Relaxed structures: amorphous As5Te62S33

A learned potential made each cell by melting and quenching, and DFT then relaxed it at 0 K.

A cell of the glass, with its volume free (As4S33Te61), relaxed in r2SCAN+rVV10:
98
Lattice="14.5603 0 0 0 14.5603 0 0 0 14.5603" pbc="T T T"
S 0.148 6.102 0.24
As 11.587 3.083 0.634
S 6.632 7.842 0.8
Te 7.139 0.974 0.962
Te 13.235 13.311 0.971
Te 11.318 8.064 1.279
S 3.138 6.879 1.385
Te 2.006 11.164 1.437
S 8.858 13.813 1.366
S 8.011 3.058 1.609
Te 1.924 0.494 1.663
S 8.068 10.715 1.671
S 5.151 12.697 1.722
Te 4.213 4.744 1.922
Te 0.052 9.319 1.926
S 12.72 1.97 2.186
Te 9.445 6.343 2.27
Te 12.474 10.854 2.964
As 7.82 12.561 2.985
Te 7.218 8.837 3.057
Te 0.812 3.412 3.326
Te 4.692 14.377 3.339
Te 4.638 10.068 3.425
Te 13.862 5.751 3.767
S 10.046 1.089 3.916
S 3.046 4.159 3.977
S 9.636 11.675 4.127
Te 11.362 3.167 4.168
Te 14.506 14.209 4.331
S 13.661 11.93 4.787
Te 3.79 7.841 4.942
S 3.569 12.968 5.024
Te 6.305 6.517 5.144
S 7.864 3.516 5.156
Te 0.743 9.064 5.392
Te 8.217 1.06 5.462
S 9.641 4.121 5.941
Te 10.174 7.538 5.972
S 11.274 9.533 6.121
Te 9.825 12.86 6.221
Te 2.841 0.595 6.261
Te 12.909 1.103 6.354
Te 12.994 5.686 6.405
Te 7.524 8.639 6.514
Te 5.898 12.191 6.455
S 4.95 1.49 6.982
Te 0.958 3.076 6.969
Te 2.003 10.824 7.281
S 8.179 11.559 7.435
Te 0.609 7.179 7.484
Te 2.748 5.034 7.827
Te 14.327 13.653 7.966
Te 3.526 8.602 8.211
Te 8.414 2.206 8.618
S 12.221 2.566 8.562
Te 12.599 9.7 8.675
Te 4.314 12.429 8.908
Te 10.309 0.02 9.078
Te 6.023 0.179 9.053
Te 9.719 6.655 9.13
As 14.314 2.2 9.286
Te 5.966 6.031 9.391
Te 4.426 3.498 9.732
Te 10.048 9.37 9.74
S 2.688 1.518 10.236
Te 8.709 12.524 10.215
Te 12.842 13.093 10.209
Te 11.934 5.586 10.285
S 0.164 4 10.579
Te 6.711 9.849 10.688
Te 2.729 8.65 10.945
S 13.83 9.593 10.903
S 0.415 7.913 11.022
Te 8.163 3.14 11.234
Te 2.259 13.154 11.359
S 13.184 0.498 11.62
Te 11.074 1.887 11.722
S 3.35 4.46 11.703
As 1.75 2.788 11.827
Te 6.363 0.934 12.011
Te 5.983 7.037 11.956
S 9.252 12.977 12.588
S 9.232 7.056 12.856
Te 11.617 6.833 12.986
Te 2.195 10.814 13.15
Te 6.806 10.78 13.287
Te 4.265 13.58 13.308
S 13.179 3.47 13.51
Te 10.396 11.026 13.517
Te 13.14 11.426 13.468
Te 6.081 4.714 13.581
S 10.617 1.354 14.011
Te 8.818 4.96 14.233
S 2.025 6.689 14.24
S 0.186 0.346 14.447
Te 3.729 1.546 14.38
S 5.35 9.14 14.485
S 0.244 4.008 14.557

A cell of the glass, with its volume free (As6S33Te63), relaxed in r2SCAN+rVV10:
102
Lattice="14.9617 0 0 0 14.9617 0 0 0 14.9617" pbc="T T T"
Te 0.942 7.599 0.029
Te 5.662 13.872 0.037
S 12.108 4.237 0.14
Te 13.943 10.963 0.115
S 2.998 3.106 0.299
Te 0.744 14.275 0.39
As 12.654 6.275 1.007
Te 8.062 14.469 1.105
S 14.947 5.819 1.327
Te 3.56 8.076 1.407
S 2.921 14.87 1.623
S 2.525 11.557 1.795
Te 11.214 2.944 2.031
Te 7.756 9.059 2.028
Te 7.569 3.354 2.115
As 4.024 2.684 2.307
S 5.469 4.505 2.336
Te 11.377 13.562 2.327
Te 10.411 9.699 2.509
Te 13.713 1.879 2.913
Te 13.68 11.393 2.884
S 11.978 5.891 3.132
Te 1.214 9.895 3.165
As 2.341 13.324 3.182
S 2.242 3.666 3.375
S 5.627 11.944 3.469
Te 7.769 13.021 3.555
Te 7.504 6.973 3.813
S 12.729 7.695 3.796
Te 0.084 7.148 4.514
S 4.248 13.09 4.493
Te 3.466 6.627 4.75
Te 9.928 1.982 5.002
Te 6.2 2.359 5.061
Te 9.872 10.769 5.071
Te 11.268 13.653 5.067
Te 4.313 9.219 5.213
Te 0.844 0.527 5.473
Te 12.623 1.359 5.52
Te 2.106 2.985 5.707
Te 10.133 4.735 5.921
Te 6.855 8.467 6.03
Te 13.589 12.286 6.024
Te 11.946 9.69 6.516
Te 6.506 4.507 6.71
Te 12.777 4.562 6.673
S 10.361 7.592 6.747
Te 6.468 0.045 6.856
Te 1.16 10.371 7.147
Te 3.939 5.572 7.249
Te 0.084 7.764 7.251
S 9.049 12.55 7.505
Te 2.541 14.084 7.74
S 8.211 1.018 8.205
Te 6.536 12.27 8.594
Te 4.321 0.966 8.706
S 8.371 6.176 8.932
As 10.184 7.643 8.988
As 10.627 12.222 8.983
S 1.085 2.857 9.128
Te 14.698 11.533 9.197
Te 14.124 1.438 9.286
Te 12.791 5.336 9.294
S 11.408 14.464 9.283
Te 6.639 9.271 9.465
Te 3.829 11.921 9.484
S 9.052 9.532 9.586
Te 7.188 2.499 9.854
S 7.11 6.874 10.339
S 0.239 8.348 10.381
S 4.059 4.669 10.509
Te 2.273 6.688 10.68
Te 12.467 3.037 10.856
S 0.95 10.219 10.867
S 9.572 12.457 11.038
Te 2.519 2.119 11.051
S 4.337 13.353 11.415
Te 0.958 14.747 11.449
As 11.002 14.16 11.463
Te 7.184 0.723 12.049
S 12.957 13.045 12.009
Te 5.706 4.388 12.226
Te 9.926 6.185 12.233
Te 13.027 9.059 12.297
Te 12.68 6.331 12.609
S 2.746 13.481 12.684
S 5.295 7.851 12.793
S 3.986 9.376 12.877
Te 1.372 5.614 13.039
Te 9.138 9.16 12.976
Te 6.623 11.816 13.034
Te 9.142 1.868 13.649
S 12.793 1.293 13.731
Te 4.732 2.155 13.749
S 11.837 9.923 14.249
S 4.758 10.722 14.215
S 8.493 11.182 14.389
Te 12.894 13.763 14.362
S 8.137 3.81 14.657
Te 14.826 2.009 14.82
Te 8.923 7.083 14.799
Te 5.016 6.417 14.865

A cell of the glass, with its volume free (As4S33Te61), relaxed in r2SCAN+rVV10:
98
Lattice="14.6816 0 0 0 14.6816 0 0 0 14.6816" pbc="T T T"
S 9.889 6.754 0.226
S 2.397 5.758 0.396
S 4.674 0.571 0.512
Te 11.983 3.976 0.635
Te 12.829 9.867 0.568
As 9.609 8.944 0.814
Te 7.78 5.442 0.93
S 13.738 7.613 1.007
Te 4.741 11.058 1.073
S 3.736 6.99 1.263
S 7.484 8.912 1.626
S 14.067 3.918 1.75
Te 2.45 9.068 1.738
S 5.454 4.277 1.818
Te 2.457 12.617 1.811
Te 14.38 14.352 1.808
Te 2.29 2.262 2.437
S 0.381 7.712 2.547
Te 6.602 0.14 2.723
S 9.689 11.365 2.744
Te 11.153 1.839 2.963
Te 11.334 6.642 3.063
As 7.745 10.608 3.232
Te 12.444 12.799 3.209
Te 14.004 1.998 3.39
Te 2.533 4.753 3.646
Te 8.59 3.337 4.023
S 13.804 10.97 4.116
Te 5.835 4.33 4.189
S 8.308 14.317 4.44
Te 9.073 6.088 4.46
Te 4.157 13.302 4.497
Te 4.785 1.48 4.571
Te 4.816 7.569 4.857
Te 2.437 9.008 5.063
Te 13.319 6.995 5.171
S 8.106 9.366 5.234
Te 11.634 0.265 5.325
Te 10.432 9.482 5.708
S 1.263 0.451 5.897
Te 1.086 4.375 5.981
S 14.417 11.283 6.054
S 2.378 13.488 6.227
S 10.418 11.859 6.252
Te 7.327 13.767 6.623
Te 12.482 3.382 6.725
Te 10.008 2.167 6.883
Te 6.351 1.643 6.995
S 5.973 4.609 7.216
Te 2.295 2.282 7.319
S 13.22 10.208 7.323
Te 12.202 6.051 7.502
Te 4.252 6.231 7.498
Te 1.638 8.227 7.636
Te 4.686 10.884 7.683
As 11.841 11.967 8.017
Te 9.122 4.942 8.741
Te 8.256 7.651 8.724
Te 2.26 10.608 8.929
Te 10.496 0.163 9.006
Te 0.33 13.857 8.956
S 3.823 14.246 9.465
S 0.88 5.073 9.567
S 10.735 10.783 9.577
S 2.917 4.938 9.705
Te 13.033 0.962 9.753
Te 6.173 13.943 9.799
Te 5.85 7.593 9.936
Te 6.297 11.128 9.906
Te 7.146 3.454 10.025
S 0.295 6.97 10.121
S 12.199 4.131 10.637
Te 12.603 11.006 11.145
S 0.933 13.128 11.152
S 4.707 1.987 11.718
Te 9.047 2.355 11.847
Te 2.878 14.624 11.785
S 12.014 7.485 12.063
Te 14.049 3.353 12.166
Te 10.792 5.35 12.166
Te 3.412 8.31 12.367
S 8.564 13.023 12.36
Te 14.345 7.084 12.499
Te 12.081 13.354 12.468
Te 2.942 5.566 12.599
Te 6.17 8.346 12.917
Te 4.881 11.254 12.965
Te 6.803 5.53 13.067
S 9.252 9.763 13.375
Te 0.308 10.43 13.574
S 12.579 2.195 13.699
Te 6.678 14.084 13.721
Te 1.575 1.861 13.977
Te 4.403 2.627 13.951
As 8.987 11.889 14.223
Te 7.954 1.916 14.298
S 1.135 12.556 14.347
S 11.243 12.515 14.556

A cell of the glass, with its volume free (As6S33Te63), relaxed in r2SCAN+rVV10:
102
Lattice="14.9484 0 0 0 14.9484 0 0 0 14.9484" pbc="T T T"
Te 5.253 6.6 0.041
Te 4.019 13.36 0.488
Te 7.759 2.477 0.716
Te 1.634 10.2 0.921
S 12.653 7.161 1.149
Te 11.974 1.597 1.174
S 10.92 10.109 1.339
Te 5.881 8.839 1.457
S 3.982 1.995 1.61
Te 11.931 4.89 1.804
Te 10.178 14.448 1.845
Te 1.946 6.752 1.898
S 2.472 12.085 2.257
Te 0.603 13.913 2.251
Te 8.312 11.819 2.422
Te 13.522 12.252 2.374
S 1.59 4.434 2.491
Te 8.647 6.267 2.556
As 11.413 8.233 2.744
Te 5.379 14.403 2.721
S 13.696 1.392 2.807
As 3.837 3.954 2.778
Te 7.651 3.709 3.118
S 6.897 7.711 3.388
S 6.122 12.173 3.358
S 13.059 9.141 3.912
Te 9.679 0.62 4.367
S 11.769 5.843 4.375
S 3.741 2.649 4.626
S 3.949 8.793 4.591
S 9.373 9.615 4.736
Te 13.938 6.661 4.905
Te 12.629 2.168 5.038
S 0.929 10.506 5.146
Te 11.203 11.192 5.16
S 4.641 5.767 5.26
S 2.39 14.269 5.382
Te 14.927 3.907 5.62
Te 3.357 10.948 5.592
S 0.733 0.424 5.759
Te 9.764 13.38 6.141
Te 13.643 13.891 6.111
As 3.444 4.16 6.299
Te 8.551 4.45 6.337
S 9.156 8.387 6.366
As 4.019 7.609 6.542
S 1.801 7.208 6.807
Te 14.829 11.564 7.017
S 5.376 13.726 7.082
As 3.463 14.859 7.369
S 5.013 3.036 7.582
Te 7.272 9.35 7.568
Te 9.195 2.071 7.655
Te 11.184 5.635 7.771
S 3.69 10.476 7.799
Te 13.101 8.744 7.873
Te 12.026 2.96 8.013
S 14.677 3.677 7.965
Te 6.894 5.397 8.427
Te 8.613 11.457 8.734
S 2.211 13.561 8.794
Te 6.429 14.564 9.118
Te 1.947 6.736 9.206
S 12.023 10.423 9.27
S 10.106 14.433 9.438
Te 0.975 0.497 9.629
Te 3.806 2.963 9.682
Te 12.842 6.727 9.737
Te 12.609 14.475 9.734
Te 8.591 7.066 9.859
Te 1.68 9.383 10.046
Te 13.695 11.396 10.759
S 9.696 5.118 10.855
Te 5.604 12.501 11.012
Te 5.254 4.757 11.233
Te 4.694 8.423 11.39
Te 8.371 10.767 11.38
Te 0.054 4.311 11.52
S 14.655 9.236 11.508
Te 9.016 0.021 11.57
S 6.989 3.148 11.98
Te 2.228 14.652 12.031
S 12.558 0.124 12.077
Te 10.679 9.146 12.236
Te 2.119 5.861 12.527
As 8.69 4.553 12.809
Te 6.899 7.197 12.795
Te 5.376 14.632 12.904
S 10.402 3.024 13.095
Te 11.007 13.529 13.137
Te 4.865 10.401 13.296
Te 2.091 11.525 13.458
S 14.809 12.947 13.638
Te 14.328 2.852 13.763
Te 11.767 4.894 13.805
Te 1.832 1.585 14.013
S 7.564 14.446 14.106
Te 5.193 2.701 14.546
Te 0.557 7.13 14.513
Te 13.142 11.554 14.545
Te 8.101 12.019 14.532
Te 9.391 9.001 14.694

A cell of the glass, with its volume free (As4S33Te61), relaxed in r2SCAN+rVV10:
98
Lattice="14.6168 0 0 0 14.6168 0 0 0 14.6168" pbc="T T T"
Te 13.181 2.559 0.211
Te 10.861 5.765 0.519
S 3.457 13.437 0.592
Te 13.598 5.8 0.869
Te 8.172 7.917 0.87
S 13.765 8.291 1.12
Te 2.338 10.122 1.121
S 8.479 11.807 1.127
Te 5.608 8.967 1.228
Te 14.431 13.182 1.176
Te 4.145 1.225 1.339
S 10.133 0.417 1.594
Te 7.759 1.087 1.554
Te 4.369 4.201 1.835
S 11.51 10.926 2.071
Te 6.366 11.744 2.199
S 2.442 12.897 2.25
Te 11.363 2.303 2.403
Te 8.167 4.369 3.146
Te 0.635 2.261 3.175
S 13.371 13.536 3.27
Te 2.137 4.557 3.528
Te 8.522 7.101 3.503
Te 9.575 11.335 3.462
Te 2.411 9.237 3.774
As 13.008 11.266 3.752
Te 4.311 7.093 3.936
Te 11.59 7.455 3.948
Te 7.696 13.722 4.279
S 14.147 7.793 4.361
Te 3.815 11.723 4.534
Te 5.873 4.279 4.695
S 1.614 0.711 4.821
Te 4.992 14.581 4.862
S 11.431 11.516 5.311
Te 10.513 1.262 5.383
Te 12.334 3.304 5.837
S 6.728 8.843 5.957
S 0.549 12.013 6.007
S 0.349 4.889 6.263
Te 10.984 6.437 6.428
Te 7.991 1.833 6.608
Te 0.076 7.308 6.581
S 0.9 1.023 6.671
Te 3.475 7.24 6.72
S 3.438 3.266 6.955
S 6.879 10.598 6.996
Te 13.864 13.808 7.113
Te 7.621 4.482 7.178
S 5.93 7.428 7.173
Te 4.18 11.038 7.242
S 1.465 10.863 7.407
Te 4.534 14.333 7.578
Te 10.436 8.976 7.655
Te 9.064 13.065 7.935
S 4.687 2.194 8.096
Te 1.452 4.199 8.429
Te 12.489 3.024 8.715
S 11.986 0.808 8.846
Te 10.029 4.605 9.216
S 3.091 8.335 9.186
Te 8.322 0.761 9.346
Te 8.56 7.653 9.275
Te 13.101 9.227 9.504
Te 1.204 12.904 9.53
S 14.127 5.94 9.635
S 12.478 11.592 9.719
Te 6.978 9.969 9.931
Te 10.004 11.419 9.947
S 5.807 6.008 10.232
S 0.948 0.515 10.555
Te 3.387 6.558 10.674
S 2.669 3.401 10.824
Te 0.861 9.498 11.196
Te 3.209 11.779 11.206
Te 4.688 14.208 11.268
S 6.393 2.596 11.376
S 0.417 6.088 11.441
Te 10.19 8.55 11.854
As 0.825 3.847 11.951
Te 8.796 14.351 12.205
As 8.483 2.421 12.344
Te 6.122 4.848 12.304
Te 10.73 5.346 12.4
Te 11.763 2.599 12.476
S 12.9 14.036 12.586
Te 7.75 9.729 12.656
Te 0.671 0.286 12.915
S 14.357 10.558 13.062
Te 4.681 8.065 13.191
Te 6.41 13.37 13.239
Te 3.393 1.957 13.29
As 13.168 8.684 13.571
S 11.152 9.678 13.846
Te 2.059 4.255 14.34
S 12.27 13.361 14.363
S 8.031 2.904 14.509
Te 2.211 7.639 14.479

A cell of the glass, with its volume free (As6S33Te63), relaxed in r2SCAN+rVV10:
102
Lattice="14.8161 0 0 0 14.8161 0 0 0 14.8161" pbc="T T T"
Te 6.209 7.106 0.135
Te 2.904 11.238 0.066
Te 5.022 0.132 0.326
Te 7.465 12.261 0.414
S 0.841 10.037 0.567
Te 8.692 1.036 0.694
Te 11.249 2.498 0.986
S 11.213 6.733 1.068
Te 0.637 14.813 1.143
S 14.542 5.961 1.276
Te 12.967 12.729 1.482
Te 11.131 10.587 1.698
Te 13.146 7.964 1.789
Te 2.233 3.652 1.889
Te 5.145 10.437 2.003
Te 2.781 13.274 2.346
Te 3.127 6.906 2.45
Te 6.034 5.447 2.522
S 8.22 4.109 2.748
Te 8.816 8.383 2.734
Te 8.948 12.708 2.839
Te 4.341 2.153 2.98
S 11.642 1.518 3.24
S 3.604 9.157 3.416
S 6.741 13.888 3.447
S 13.602 1.871 3.512
Te 1.265 11.471 4.006
Te 7.542 10.317 4.088
Te 13.759 13.037 4.277
Te 2.837 0.483 4.516
Te 13.49 4.341 4.509
S 8.897 4.529 4.615
Te 12.216 10.562 4.64
Te 10.948 7.658 4.658
S 7.159 0.515 4.802
Te 0.33 8.024 4.968
Te 3.088 4.929 5.113
S 9.82 13.296 5.482
Te 0.835 3.39 5.914
S 13.414 6.661 5.91
As 4.653 12.551 5.85
Te 7.14 3.483 6.088
Te 7.03 7.699 6.489
S 4.159 10.464 6.593
As 8.174 14.222 6.561
S 6.773 12.391 6.754
S 1.588 8.334 6.933
Te 9.562 8.713 6.888
Te 3.546 6.719 7.099
Te 10.866 2.508 7.174
S 12.924 10.565 7.153
As 2.136 11.337 7.254
S 3.152 13.4 7.349
S 10.914 4.863 7.536
As 12.757 12.776 7.51
S 4.834 1.939 7.622
Te 13.39 1.684 7.875
Te 6.948 5.424 8.059
S 0.052 13.237 8.335
Te 3.445 3.323 8.818
Te 14.762 4.794 8.814
Te 7.601 10.371 9.006
S 1.787 1.351 9.246
S 11.586 13.103 9.449
S 2.131 10.662 9.508
Te 6.051 14.419 9.604
Te 4.83 8.251 9.772
Te 9.12 1.966 10.109
Te 10.784 4.962 10.093
Te 12.031 7.49 10.132
Te 0.038 7.073 10.318
S 13.709 10.435 10.305
As 11.448 11.017 10.266
As 0.517 12.089 10.257
Te 13.579 3.052 10.676
Te 7.793 12.647 10.742
Te 8.645 8.436 10.772
S 0.816 1.42 10.978
Te 4.939 4.185 11.184
Te 3.203 6.463 11.156
Te 3.789 14.045 11.308
Te 4.435 10.323 11.514
Te 6.918 1.768 11.892
Te 11.013 1.335 12.139
S 11.054 11.457 12.428
Te 0.63 3.984 12.911
S 11.01 4.859 12.934
S 6.932 5.824 13.087
Te 8.307 9.987 13.094
Te 14.66 10.147 13.142
S 5.085 13.287 13.14
Te 13.382 12.682 13.214
S 5.908 9.543 13.317
Te 11.468 7.079 13.401
Te 9.629 14.098 13.57
Te 0.051 6.503 13.731
S 0.746 13.995 13.723
S 3.415 1.457 13.849
Te 7.754 3.505 14.052
Te 3.697 3.806 14.335
Te 3.315 7.228 14.489
S 12.861 1.397 14.589
